Relaxed structures from a DFT study of the I2 stacking fault on (0001) in a random wurtzite Zn0.833Cd0.167O alloy

They can include metastable forms and reference structures, such as a clean host or a free molecule. Learned potentials proposed many of the starting structures, and made any amorphous part.

The alloy (Cd12O72Zn60), relaxed in r2SCAN:
144
Lattice="9.8891 -5.7095 0 0 11.4189 0 0 1.9032 15.903" pbc="T T T"
Zn 9.833 -1.984 0.283
Zn 6.622 -1.85 0.315
Zn 3.312 -1.808 0.322
Zn 1.605 0.935 0.27
Zn 4.967 0.925 0.282
Zn 8.207 0.954 0.307
Zn 3.309 3.695 0.269
Cd 1.628 6.659 0.285
Cd 5.018 6.679 0.3
Zn 8.27 -4.722 0.384
Zn 6.609 3.738 0.398
Zn 9.867 3.85 0.357
O 1.475 0.895 2.243
O 5.118 0.864 2.24
O 3.444 3.864 2.216
O 9.71 -2.018 2.255
O 6.594 -1.93 2.295
O 8.261 0.924 2.302
O 9.837 3.834 2.336
O 3.307 9.587 2.322
O 6.606 3.775 2.393
O 8.177 6.648 2.372
O 4.962 6.68 2.479
O 1.644 6.879 2.468
Zn 4.998 -0.967 2.932
Zn 8.196 -0.951 2.948
Cd 1.604 4.747 2.922
Zn 1.601 10.454 2.903
Zn 9.817 -3.849 2.986
Cd 3.31 1.828 2.965
Zn 6.641 1.874 2.964
Zn 9.806 1.966 2.958
Zn 4.99 4.773 2.996
Zn 8.213 4.764 2.981
Zn 6.592 7.648 3.006
Zn 3.352 7.7 2.984
O 8.266 -0.916 4.943
O 5.11 -0.847 4.893
O 6.581 1.904 4.949
O 9.716 1.982 4.925
O 3.452 7.58 4.931
O 1.509 10.556 4.871
O 9.869 -3.808 4.982
O 4.912 4.736 4.991
O 8.182 4.777 5.002
O 6.584 7.669 4.983
O 3.303 1.846 5.143
O 1.65 4.549 5.08
Zn 9.855 3.835 5.547
Zn 8.201 6.692 5.533
Zn 6.641 -1.863 5.595
Zn 9.832 -1.924 5.629
Zn 1.607 0.957 5.633
Zn 4.992 0.964 5.648
Zn 8.19 0.96 5.624
Zn 6.546 3.779 5.556
Zn 5.005 6.628 5.622
Cd 1.62 6.658 5.618
Zn 3.323 3.748 5.679
Cd 3.311 9.613 5.666
O 6.406 3.705 7.538
O 8.084 6.778 7.487
O 0.223 9.384 7.515
O 6.6 -1.811 7.578
O 9.846 -1.714 7.591
O 1.758 0.802 7.604
O 4.935 0.911 7.623
O 8.243 1.035 7.623
O 4.949 6.627 7.629
O 3.233 3.738 7.654
O 1.733 6.627 7.803
O 3.39 9.451 7.837
Cd 8.266 4.698 8.08
Zn 6.541 1.874 8.242
Zn 4.855 4.72 8.211
Zn 6.522 7.721 8.181
Zn 4.988 -0.931 8.32
Zn 8.208 -0.856 8.255
Cd 0.014 1.927 8.297
Zn 3.311 1.853 8.263
Zn 1.647 4.729 8.296
Zn 0.065 7.56 8.276
Zn 1.721 10.38 8.332
Zn 3.359 7.56 8.377
O 8.227 -0.859 10.244
O 6.43 1.867 10.217
O 4.763 4.66 10.193
O 8.454 4.844 10.243
O 6.591 7.856 10.169
O 4.949 -0.89 10.295
O 3.225 1.878 10.264
O 1.591 4.678 10.285
O 0.187 7.523 10.255
O 1.719 10.41 10.315
O 3.374 7.568 10.381
O 9.873 -3.788 10.481
Cd 6.559 5.758 10.755
Zn 8.238 -2.742 10.888
Zn 3.309 0.017 10.914
Zn 6.579 0.023 10.922
Zn 4.848 2.824 10.917
Cd 8.259 2.805 10.942
Zn 3.2 5.65 10.887
Zn 0.012 5.673 10.921
Zn 4.946 8.661 10.908
Zn 1.653 2.839 10.996
Zn 1.728 8.528 10.968
Zn 0.143 11.426 10.962
O 8.232 -2.677 12.858
O 9.849 0 12.915
O 3.331 0.066 12.899
O 6.606 0.097 12.905
O 4.922 2.846 12.919
O 6.62 5.529 12.92
O 3.106 5.566 12.864
O 4.973 8.769 12.896
O 0.204 11.317 12.924
O 1.627 2.822 12.985
O 1.681 8.522 12.986
O 8.262 2.827 13.12
Zn 6.631 -1.774 13.542
Cd 4.874 6.671 13.479
Zn 3.283 9.61 13.503
Zn 1.714 0.943 13.613
Zn 8.25 0.928 13.62
Zn 4.958 0.965 13.564
Zn 3.276 3.74 13.585
Zn 6.572 3.723 13.623
Zn 0.01 3.829 13.552
Zn 1.591 6.61 13.56
Cd 8.318 6.687 13.591
Zn 0.027 9.489 13.599
O 9.881 -1.944 15.534
O 6.786 -1.778 15.508
O 1.635 6.468 15.549
O 3.315 9.711 15.461
O 1.628 0.944 15.597
O 4.976 0.95 15.553
O 8.266 0.973 15.598
O 3.292 3.708 15.581
O 6.577 3.789 15.602
O 9.729 3.922 15.561
O 4.964 6.489 15.646
O 8.2 6.699 15.78

The alloy (Cd12O72Zn60), relaxed in r2SCAN:
144
Lattice="9.8891 -5.7095 0 0 11.4189 0 1.6482 -0.9516 15.9043" pbc="T T T"
Zn 9.833 -1.973 0.284
Zn 3.299 -1.803 0.316
Zn 6.623 -1.848 0.311
Zn 1.61 0.933 0.274
Zn 4.958 0.93 0.282
Zn 8.214 0.954 0.314
Zn 3.314 3.695 0.267
Cd 1.613 6.67 0.299
Cd 5.015 6.678 0.294
Zn 8.268 -4.717 0.38
Zn 6.603 3.735 0.393
Zn 9.869 3.849 0.356
O 1.48 0.895 2.246
O 5.115 0.863 2.24
O 3.454 3.861 2.213
O 9.714 -2.012 2.258
O 6.596 -1.93 2.292
O 3.303 -1.832 2.317
O 8.266 0.922 2.308
O 9.84 3.83 2.333
O 6.606 3.771 2.386
O 8.18 6.652 2.368
O 4.963 6.678 2.472
O 1.643 6.874 2.487
Zn 4.997 -0.97 2.925
Cd 1.615 4.735 2.926
Zn 1.601 10.453 2.904
Zn 6.592 -3.773 3.002
Zn 9.817 -3.846 2.985
Zn 8.195 -0.956 2.956
Cd 3.313 1.83 2.973
Zn 6.64 1.874 2.962
Zn 9.803 1.97 2.97
Zn 4.997 4.772 2.997
Zn 8.211 4.767 2.967
Zn 3.36 7.703 2.981
O 1.507 -0.861 4.869
O 5.113 -0.86 4.887
O 6.581 1.904 4.949
O 9.713 1.993 4.938
O 3.468 7.586 4.928
O 6.586 -3.758 4.976
O 9.869 -3.799 4.983
O 8.265 -0.931 4.954
O 4.93 4.734 4.988
O 8.172 4.786 4.983
O 3.314 1.849 5.149
O 1.675 4.531 5.089
Zn 8.203 -4.728 5.534
Zn 9.836 3.861 5.545
Zn 6.632 -1.883 5.606
Zn 9.845 -1.916 5.64
Zn 4.997 0.949 5.64
Zn 8.187 0.95 5.611
Zn 1.61 0.964 5.617
Zn 6.559 3.778 5.572
Zn 5.014 6.621 5.626
Cd 1.631 6.652 5.572
Cd 3.308 -1.803 5.67
Zn 3.359 3.749 5.7
O 8.091 -4.626 7.486
O 10.055 3.739 7.511
O 6.567 -1.86 7.591
O 9.877 -1.675 7.608
O 1.76 0.822 7.585
O 4.937 0.869 7.613
O 8.238 1.001 7.609
O 6.432 3.687 7.554
O 4.951 6.61 7.627
O 3.316 3.743 7.679
O 1.725 6.63 7.759
O 3.344 9.455 7.843
Zn 6.518 -3.741 8.234
Zn 8.179 -0.893 8.236
Zn 3.328 1.838 8.245
Zn 6.539 1.838 8.219
Zn 9.948 1.876 8.171
Cd 8.231 4.745 8.175
Cd 9.914 -3.755 8.271
Zn 4.964 -0.962 8.344
Zn 1.718 4.738 8.279
Zn 4.924 4.733 8.291
Zn 3.353 7.549 8.344
Zn 1.688 10.41 8.328
O 10.075 1.989 10.13
O 6.567 -3.741 10.227
O 8.069 -0.984 10.214
O 3.242 1.835 10.24
O 6.406 1.801 10.195
O 4.887 -0.957 10.322
O 1.623 -0.936 10.315
O 1.857 4.646 10.263
O 5.011 4.733 10.3
O 3.382 7.549 10.332
O 9.877 -3.719 10.446
O 8.246 4.981 10.357
Cd 8.212 2.85 10.801
Zn 4.951 -2.831 10.928
Zn 8.181 -2.829 10.933
Zn 3.267 -0.012 10.946
Cd 9.922 -0.046 10.888
Zn 4.845 2.818 10.851
Zn 6.567 5.826 10.904
Zn 1.769 8.572 10.878
Zn 9.928 -5.63 10.957
Zn 6.508 -0.021 10.954
Zn 1.693 2.822 10.977
Zn 3.379 5.676 10.97
O 4.754 2.726 12.834
O 9.903 -5.556 12.919
O 4.971 -2.785 12.909
O 8.233 -2.757 12.92
O 3.257 -0.027 12.943
O 6.566 -0.005 12.944
O 6.605 5.928 12.896
O 1.836 8.467 12.852
O 8.268 2.653 12.958
O 1.626 2.864 12.962
O 3.332 5.673 12.985
O 9.912 -0.029 13.077
Zn 8.283 -4.636 13.536
Cd 6.527 3.824 13.466
Zn 4.922 6.764 13.517
Zn 3.338 -1.906 13.581
Zn 6.593 -1.888 13.584
Zn 9.891 -1.923 13.608
Zn 8.229 0.843 13.639
Zn 4.906 0.894 13.563
Zn 1.668 0.983 13.581
Zn 3.257 3.77 13.578
Cd 9.97 3.804 13.617
Zn 1.671 6.642 13.568
O 8.431 -4.631 15.507
O 11.371 1.074 15.535
O 4.952 6.856 15.474
O 6.617 -1.903 15.568
O 9.913 -1.876 15.592
O 1.647 0.917 15.557
O 4.934 0.856 15.564
O 8.228 0.926 15.614
O 3.29 3.624 15.564
O 6.612 3.635 15.634
O 3.266 9.512 15.572
O 9.847 3.844 15.798

The alloy (Cd12O72Zn60), relaxed in r2SCAN:
144
Lattice="9.8891 -5.7095 0 0 11.4189 0 -1.6482 -0.9516 15.9091" pbc="T T T"
Zn 9.832 -1.98 0.283
Zn 6.619 -1.853 0.31
Zn 3.309 -1.81 0.323
Zn 1.602 0.93 0.273
Zn 4.967 0.923 0.287
Zn 8.208 0.956 0.313
Zn 3.309 3.697 0.266
Cd 1.622 6.662 0.274
Cd 5.016 6.679 0.301
Zn -0.029 9.557 0.343
Zn 8.265 -4.724 0.372
Zn 6.613 3.735 0.397
O 1.479 0.896 2.249
O 5.119 0.865 2.247
O 3.447 3.864 2.213
O 6.594 -1.929 2.29
O 3.307 -1.826 2.326
O 8.265 0.924 2.308
O -0.171 3.694 2.255
O -0.057 9.541 2.317
O 8.175 -4.771 2.357
O 6.608 3.775 2.388
O 4.965 6.685 2.48
O 1.64 6.879 2.454
Zn 1.59 -0.969 2.897
Zn 5.005 -0.966 2.938
Zn 8.198 -0.958 2.946
Cd 1.611 4.751 2.924
Zn 6.599 -3.769 3.006
Cd 3.313 1.834 2.973
Zn -0.079 1.86 2.98
Zn 6.644 1.876 2.966
Zn 4.992 4.774 2.99
Zn 8.217 4.768 2.973
Zn -0.078 7.683 2.961
Zn 3.346 7.699 2.972
O 1.478 -0.872 4.863
O 8.276 -0.941 4.941
O 5.129 -0.848 4.905
O 3.433 7.58 4.917
O -0.162 7.705 4.925
O 6.597 -3.745 4.981
O -0.034 1.898 4.977
O 6.593 1.908 4.953
O 4.918 4.745 4.984
O 8.182 4.785 4.98
O 1.675 4.549 5.082
O 3.316 1.852 5.16
Zn 6.56 3.796 5.544
Zn 8.195 -4.742 5.561
Zn 6.651 -1.873 5.628
Cd 3.299 -1.796 5.621
Zn 8.209 0.941 5.585
Zn 1.6 0.956 5.591
Zn -0.031 3.778 5.62
Zn 5.004 6.647 5.589
Cd 1.614 6.654 5.637
Zn -0.065 9.553 5.589
Zn 5.008 0.965 5.654
Zn 3.345 3.76 5.704
O 8.065 -4.676 7.516
O 6.408 3.729 7.513
O 6.606 -1.83 7.624
O 1.749 0.798 7.551
O 4.975 0.918 7.643
O 8.282 0.959 7.573
O 0.032 3.969 7.582
O 4.926 6.693 7.582
O 0.136 9.403 7.563
O 3.291 3.765 7.694
O 3.331 -1.927 7.79
O 1.699 6.635 7.825
Zn 6.63 1.881 8.148
Zn 6.514 -3.724 8.238
Zn 8.268 -0.914 8.245
Zn 3.3 1.834 8.193
Zn 4.906 4.813 8.196
Zn 1.669 -1.016 8.323
Zn 4.954 -0.946 8.302
Cd 0.014 1.904 8.276
Zn 1.687 4.738 8.338
Cd 8.207 4.703 8.264
Zn 0.024 7.557 8.297
Zn 3.331 7.605 8.329
O 6.808 1.997 10.101
O 6.57 -3.708 10.234
O 8.437 -1.04 10.221
O 3.101 1.784 10.182
O 4.954 4.982 10.181
O 1.559 -0.975 10.306
O 4.802 -0.974 10.273
O 1.714 4.704 10.349
O 0.06 7.56 10.29
O 3.296 7.653 10.312
O -0.065 1.839 10.449
O 8.219 4.776 10.455
Cd 4.917 2.869 10.718
Zn 4.919 -2.832 10.93
Zn 3.197 -0.037 10.94
Cd 6.64 -0.007 10.922
Zn 1.582 2.803 10.931
Zn 8.363 2.856 10.923
Zn 0.083 5.68 10.95
Zn 3.297 5.781 10.901
Zn 6.592 5.828 10.884
Zn 1.655 8.564 10.917
Zn 8.215 -2.865 10.953
Zn -0.018 -0.031 11.042
O 4.949 -2.76 12.915
O 8.19 -2.839 12.943
O 3.265 -0.01 12.94
O 1.482 2.72 12.905
O 4.994 2.655 12.885
O 8.434 2.744 12.887
O 3.326 5.899 12.891
O 6.588 5.894 12.854
O 1.676 8.619 12.903
O -0.032 -0.043 13.025
O 0.034 5.666 12.97
O 6.616 -0.024 13.1
Cd 3.269 3.806 13.49
Zn 1.64 6.743 13.502
Zn 4.979 6.787 13.538
Zn 8.246 -4.723 13.566
Zn 3.299 -1.895 13.573
Zn 6.586 -1.914 13.629
Zn 1.62 0.883 13.606
Zn 4.926 0.861 13.623
Zn 8.271 0.922 13.588
Zn -0.051 3.757 13.564
Cd 6.673 3.836 13.576
Zn 0.055 9.488 13.615
O 8.231 -4.796 15.547
O 5.133 -4.634 15.505
O 8.075 1.066 15.548
O 1.666 6.855 15.461
O 3.323 -1.905 15.562
O 6.614 -1.878 15.607
O 1.641 0.85 15.601
O 4.929 0.932 15.602
O -0.013 3.615 15.554
O -0.025 9.502 15.599
O 3.321 3.633 15.655
O 6.548 3.843 15.763

The alloy (Cd12O72Zn60), relaxed in r2SCAN:
144
Lattice="9.8891 -5.7095 0 0 11.4189 0 1.6482 0.9516 15.9073" pbc="T T T"
Cd 1.616 6.668 0.247
Zn 9.851 -1.982 0.281
Zn 3.295 -1.814 0.324
Zn 6.639 -1.829 0.308
Zn 1.591 0.915 0.28
Zn 4.975 0.936 0.28
Zn 8.222 0.963 0.338
Zn 3.312 3.691 0.262
Zn 9.85 3.837 0.336
Cd 5.02 6.695 0.295
Zn 8.27 -4.719 0.368
Zn 6.611 3.745 0.432
O 1.471 0.89 2.249
O 5.127 0.871 2.245
O 3.449 3.866 2.21
O 9.718 -2.016 2.253
O 6.603 -1.927 2.289
O 8.268 0.927 2.323
O 9.829 3.83 2.317
O 3.301 9.59 2.323
O 6.609 3.776 2.416
O 8.178 6.647 2.357
O 1.639 6.888 2.434
O 4.962 6.682 2.475
Zn 5.003 -0.967 2.918
Cd 1.613 4.759 2.904
Zn 1.591 10.448 2.901
Zn 9.812 -3.848 2.984
Zn 8.199 -0.956 2.954
Cd 3.309 1.83 2.953
Zn 6.644 1.876 2.986
Zn 9.813 1.975 2.97
Zn 4.989 4.775 3.001
Zn 8.217 4.771 2.985
Zn 6.597 7.649 2.997
Zn 3.348 7.7 2.969
O 5.124 -0.857 4.882
O 8.264 -0.928 4.948
O 9.714 1.995 4.936
O 3.443 7.585 4.915
O 1.496 10.559 4.867
O 9.865 -3.81 4.98
O 6.59 1.909 4.973
O 4.92 4.737 4.997
O 8.173 4.783 4.999
O 6.592 7.664 4.973
O 3.314 1.856 5.133
O 1.668 4.549 5.061
Zn 8.2 6.688 5.549
Zn 6.638 -1.882 5.612
Zn 9.849 -1.922 5.605
Zn 8.198 0.946 5.623
Zn 1.616 0.965 5.613
Zn 4.992 0.953 5.631
Zn 6.552 3.788 5.584
Zn 9.838 3.854 5.565
Zn 5.003 6.637 5.6
Cd 1.618 6.654 5.605
Cd 3.31 9.623 5.642
Zn 3.333 3.754 5.69
O 10.067 3.73 7.531
O 8.09 6.773 7.504
O 6.586 -1.869 7.601
O 9.889 -1.703 7.562
O 1.787 0.835 7.58
O 4.938 0.877 7.603
O 8.251 0.98 7.626
O 6.406 3.71 7.576
O 4.922 6.655 7.597
O 3.253 3.764 7.673
O 1.695 6.654 7.788
O 3.36 9.489 7.813
Zn 8.22 -0.929 8.235
Zn 6.547 1.839 8.191
Zn 3.348 1.864 8.25
Zn 9.925 1.888 8.248
Cd 8.237 4.724 8.193
Zn 4.861 4.774 8.227
Zn 6.51 7.662 8.234
Cd 9.925 -3.764 8.255
Zn 4.984 -0.953 8.333
Zn 1.661 4.764 8.305
Zn 3.327 7.595 8.321
Zn 1.705 10.426 8.315
O 6.453 1.76 10.144
O 8.255 -1.171 10.199
O 3.318 1.912 10.246
O 10.019 1.987 10.217
O 4.775 4.869 10.206
O 6.558 7.588 10.228
O 4.953 -0.989 10.313
O 1.634 4.768 10.298
O 3.282 7.652 10.298
O 1.682 10.51 10.295
O 9.96 -3.798 10.428
O 8.385 4.873 10.375
Zn 6.585 -1.953 10.898
Zn 4.883 0.893 10.935
Cd 8.278 0.892 10.935
Zn 1.717 0.963 10.931
Zn 3.261 3.793 10.891
Cd 6.551 3.797 10.868
Zn 9.962 3.828 10.915
Zn 1.685 6.666 10.903
Zn 4.899 6.713 10.887
Zn 8.247 6.771 10.891
Zn 3.289 9.524 10.905
Zn 9.929 -1.904 10.952
O 6.599 -1.877 12.886
O 9.965 -1.841 12.931
O 4.953 0.884 12.928
O 1.825 1.034 12.902
O 9.853 3.647 12.877
O 3.347 3.791 12.894
O 1.651 6.649 12.913
O 4.773 6.768 12.871
O 8.222 6.887 12.852
O 3.24 9.536 12.902
O 6.579 3.564 13.04
O 8.257 0.873 13.116
Zn 8.288 -2.704 13.539
Zn 1.688 2.889 13.545
Zn 3.262 5.669 13.524
Cd 6.55 5.684 13.511
Zn 1.638 8.538 13.522
Zn 4.922 8.65 13.472
Zn 3.324 -0.034 13.593
Zn 6.576 -0.028 13.608
Zn 9.947 0.01 13.627
Zn 4.889 2.746 13.602
Cd 9.908 5.718 13.577
Zn 8.265 2.77 13.652
O 4.964 8.761 15.438
O 8.436 -2.711 15.51
O 1.646 2.819 15.533
O 11.365 2.966 15.498
O 3.296 5.52 15.526
O 6.611 -0.003 15.597
O 9.942 0.042 15.61
O 4.922 2.743 15.605
O 8.25 2.851 15.63
O 3.26 11.398 15.586
O 6.622 5.544 15.679
O 9.838 5.747 15.77

The alloy (Cd12O72Zn60), relaxed in r2SCAN:
144
Lattice="9.8891 -5.7095 0 0 11.4189 0 -1.6482 0.9516 15.9071" pbc="T T T"
Zn 9.828 -1.956 0.281
Zn 6.623 -1.862 0.308
Zn 3.298 -1.816 0.308
Zn 1.603 0.938 0.267
Zn 4.963 0.916 0.278
Zn 8.197 0.96 0.324
Zn 3.335 3.687 0.26
Cd 1.623 6.684 0.295
Cd 5.025 6.652 0.274
Zn 8.269 -4.707 0.382
Zn 6.601 3.718 0.406
Zn -0.029 9.571 0.373
O 1.479 0.899 2.238
O 5.121 0.865 2.238
O 3.47 3.863 2.206
O 6.596 -1.934 2.287
O 3.303 -1.832 2.312
O 8.255 0.927 2.315
O -0.18 3.702 2.255
O -0.055 9.546 2.348
O 6.601 3.769 2.394
O 8.176 6.653 2.367
O 4.962 6.676 2.459
O 1.639 6.883 2.482
Zn 4.999 -0.971 2.919
Cd 1.622 4.741 2.896
Zn 1.601 10.457 2.899
Zn 6.589 -3.773 3
Zn 8.19 -0.953 2.954
Cd 3.313 1.832 2.961
Zn -0.073 1.866 2.975
Zn 6.636 1.875 2.983
Zn 4.997 4.777 3.012
Zn 8.205 4.77 2.975
Zn -0.089 7.68 2.972
Zn 3.356 7.701 2.975
O 1.502 -0.856 4.863
O 5.124 -0.858 4.881
O 8.262 -0.926 4.948
O 3.452 7.587 4.923
O -0.182 7.704 4.94
O 6.591 -3.755 4.974
O -0.021 1.904 4.969
O 6.584 1.911 4.969
O 4.919 4.739 5.004
O 8.167 4.783 4.99
O 3.313 1.856 5.139
O 1.67 4.55 5.06
Zn 8.206 -4.731 5.536
Zn -0.052 9.57 5.549
Zn 6.639 -1.882 5.613
Cd 3.308 -1.793 5.647
Zn 8.192 0.947 5.624
Zn 1.61 0.967 5.614
Zn 4.992 0.951 5.633
Zn -0.04 3.788 5.603
Zn 6.553 3.787 5.588
Zn 5.009 6.639 5.612
Cd 1.617 6.657 5.595
Zn 3.33 3.754 5.697
O 8.106 -4.648 7.488
O 0.182 9.449 7.515
O 6.598 -1.868 7.601
O 1.773 0.825 7.576
O 4.939 0.873 7.604
O 8.244 0.985 7.627
O 6.404 3.712 7.578
O -0.002 4.001 7.56
O 4.935 6.657 7.609
O 3.245 3.754 7.682
O 3.363 -1.93 7.817
O 1.687 6.659 7.789
Zn 6.539 -3.757 8.231
Zn 8.228 -0.922 8.239
Zn 3.335 1.841 8.242
Zn 6.542 1.842 8.2
Cd 8.242 4.726 8.188
Zn 4.856 4.771 8.223
Zn 0.025 7.616 8.235
Zn 4.993 -0.959 8.33
Cd 0.036 1.945 8.275
Zn 1.652 4.766 8.303
Zn 3.328 7.593 8.314
Zn 1.704 10.421 8.325
O 6.628 -3.826 10.224
O 8.277 -1.141 10.205
O 6.438 1.778 10.153
O 3.287 1.852 10.235
O 4.741 4.868 10.201
O 0.098 7.75 10.204
O 4.98 -1.003 10.308
O 1.695 -0.933 10.304
O 1.622 4.779 10.302
O 3.29 7.638 10.294
O 0.082 1.916 10.445
O 8.38 4.875 10.364
Zn 3.237 3.74 10.835
Zn 1.647 6.697 10.849
Zn 4.949 6.73 10.83
Zn 3.318 -1.908 10.902
Zn 6.617 -1.95 10.9
Zn 4.878 0.88 10.929
Cd 8.271 0.92 10.94
Cd 6.533 3.828 10.861
Zn 8.283 -4.672 10.953
Zn 1.694 0.926 10.976
Zn 0.04 3.806 10.976
Zn 0.065 9.573 10.955
O 3.281 3.565 12.82
O 1.467 6.769 12.849
O 4.972 6.857 12.793
O 8.395 -4.645 12.925
O 3.307 -1.894 12.896
O 6.669 -1.852 12.886
O 4.942 0.867 12.92
O -0.051 9.542 12.94
O 1.677 0.883 12.964
O 6.539 3.645 13.027
O 0.056 3.828 12.963
O 8.243 0.951 13.13
Cd 3.266 5.661 13.408
Zn 5 -2.736 13.507
Zn 1.634 8.635 13.483
Zn 8.279 -2.79 13.567
Zn 0.024 -0.005 13.591
Zn 3.307 -0.042 13.585
Zn 6.584 0 13.604
Zn 4.902 2.734 13.592
Zn 1.629 2.767 13.566
Zn 8.238 2.864 13.618
Zn -0.002 5.692 13.617
Cd 6.625 5.731 13.642
O 8.233 -2.872 15.549
O 5.136 -2.735 15.484
O 1.675 8.749 15.45
O 3.323 -0.013 15.572
O 6.601 0.036 15.592
O 1.642 2.75 15.571
O 4.922 2.827 15.577
O 8.071 2.982 15.586
O 0.009 5.529 15.604
O 3.335 5.517 15.59
O -0.035 11.412 15.589
O 6.538 5.751 15.821

The alloy (Cd12O72Zn60), relaxed in r2SCAN:
144
Lattice="9.8891 -5.7095 0 0 11.4189 0 0 -1.9032 15.903" pbc="T T T"
Zn 9.823 -1.965 0.273
Zn 3.31 -1.815 0.302
Zn 6.633 -1.822 0.323
Zn 1.598 0.924 0.266
Zn 4.97 0.929 0.28
Zn 8.205 0.978 0.324
Zn 3.298 3.685 0.271
Cd 1.63 6.677 0.276
Cd 5.02 6.658 0.272
Zn 8.27 -4.713 0.394
Zn 6.603 3.724 0.416
Zn 9.869 3.848 0.369
O 9.705 -2.009 2.248
O 1.478 0.894 2.237
O 5.125 0.87 2.241
O 3.446 3.863 2.216
O 6.598 -1.92 2.3
O 3.307 -1.83 2.306
O 8.259 0.933 2.313
O 9.838 3.831 2.345
O 8.18 -4.77 2.378
O 6.601 3.767 2.407
O 4.961 6.676 2.458
O 1.638 6.886 2.461
Zn 1.603 -0.964 2.899
Zn 4.997 -0.965 2.925
Cd 1.606 4.751 2.905
Zn 6.589 -3.77 2.99
Zn 9.819 -3.844 2.976
Zn 8.194 -0.947 2.959
Cd 3.311 1.828 2.962
Zn 6.639 1.874 2.995
Zn 9.805 1.97 2.976
Zn 4.988 4.775 3.002
Zn 8.21 4.766 2.979
Zn 3.356 7.7 2.963
O 1.505 -0.853 4.864
O 5.122 -0.854 4.888
O 9.709 1.991 4.944
O 3.452 7.582 4.909
O 6.592 -3.759 4.966
O 9.871 -3.81 4.969
O 8.261 -0.923 4.954
O 6.587 1.907 4.983
O 4.917 4.737 4.998
O 8.173 4.782 4.997
O 3.314 1.855 5.141
O 1.664 4.553 5.064
Zn 8.205 -4.728 5.539
Zn 9.844 3.858 5.55
Zn 6.637 -1.889 5.605
Zn 9.846 -1.929 5.601
Cd 3.308 -1.803 5.64
Zn 8.196 0.947 5.641
Zn 1.612 0.969 5.624
Zn 4.988 0.952 5.646
Zn 6.552 3.791 5.582
Zn 5.009 6.638 5.605
Cd 1.624 6.66 5.601
Zn 3.328 3.754 5.69
O 8.103 -4.644 7.493
O 0.2 9.446 7.516
O 6.59 -1.89 7.592
O 9.877 -1.721 7.555
O 1.777 0.84 7.589
O 4.931 0.875 7.622
O 6.407 3.721 7.573
O 4.932 6.656 7.601
O 8.247 0.983 7.653
O 3.238 3.76 7.674
O 3.366 -1.948 7.806
O 1.698 6.662 7.79
Zn 8.214 -0.946 8.226
Zn 6.535 1.856 8.194
Cd 8.256 4.725 8.169
Zn 4.849 4.774 8.214
Zn 0.045 7.618 8.245
Zn 6.53 -3.773 8.252
Zn 1.726 -0.993 8.315
Zn 4.992 -0.976 8.314
Cd 0.029 1.941 8.3
Zn 3.333 1.863 8.263
Zn 1.638 4.767 8.285
Zn 3.34 7.584 8.342
O 6.604 -3.876 10.249
O 8.237 -1.193 10.191
O 6.42 1.823 10.155
O 4.728 4.862 10.185
O 0.13 7.746 10.221
O 4.986 -1.03 10.287
O 1.763 -0.905 10.289
O 3.293 1.915 10.269
O 1.559 4.788 10.272
O 8.445 4.865 10.343
O 3.312 7.621 10.325
O 0.07 1.905 10.473
Cd 8.264 0.897 10.827
Zn 3.189 3.821 10.85
Cd 6.563 3.884 10.827
Zn 6.593 -1.995 10.924
Zn 3.337 -1.924 10.934
Zn 4.874 0.855 10.867
Zn 1.667 6.679 10.883
Zn 4.939 6.682 10.91
Zn 0.143 9.584 10.933
Zn 8.274 -4.699 10.969
Zn 1.71 0.945 10.973
Zn 0.007 3.802 10.986
O 4.922 0.711 12.844
O 3.1 3.911 12.843
O 8.299 -4.695 12.95
O 3.323 -1.968 12.932
O 6.602 -1.98 12.914
O 1.589 6.687 12.885
O 4.958 6.678 12.895
O 0.188 9.615 12.903
O 9.882 -1.886 12.974
O 8.193 0.805 12.998
O 1.712 0.949 12.961
O 6.577 4.009 12.999
Cd 4.858 2.786 13.473
Zn 3.273 5.786 13.455
Zn 4.958 -2.877 13.568
Zn 8.256 -2.823 13.593
Zn 3.274 -0.103 13.58
Zn 6.563 -0.109 13.58
Zn 0.034 0.052 13.554
Zn 1.601 2.831 13.559
Cd 8.304 2.879 13.647
Zn 0.001 5.71 13.574
Zn 6.636 5.863 13.582
Zn 1.695 8.538 13.579
O 3.322 5.899 15.424
O 9.88 -5.738 15.541
O 9.729 0.121 15.544
O 6.785 -5.561 15.55
O 4.976 -2.853 15.558
O 8.266 -2.796 15.58
O 3.285 -0.108 15.581
O 6.577 -0.018 15.569
O 1.637 2.675 15.555
O 4.962 2.655 15.646
O 1.62 8.547 15.576
O 8.195 2.89 15.831
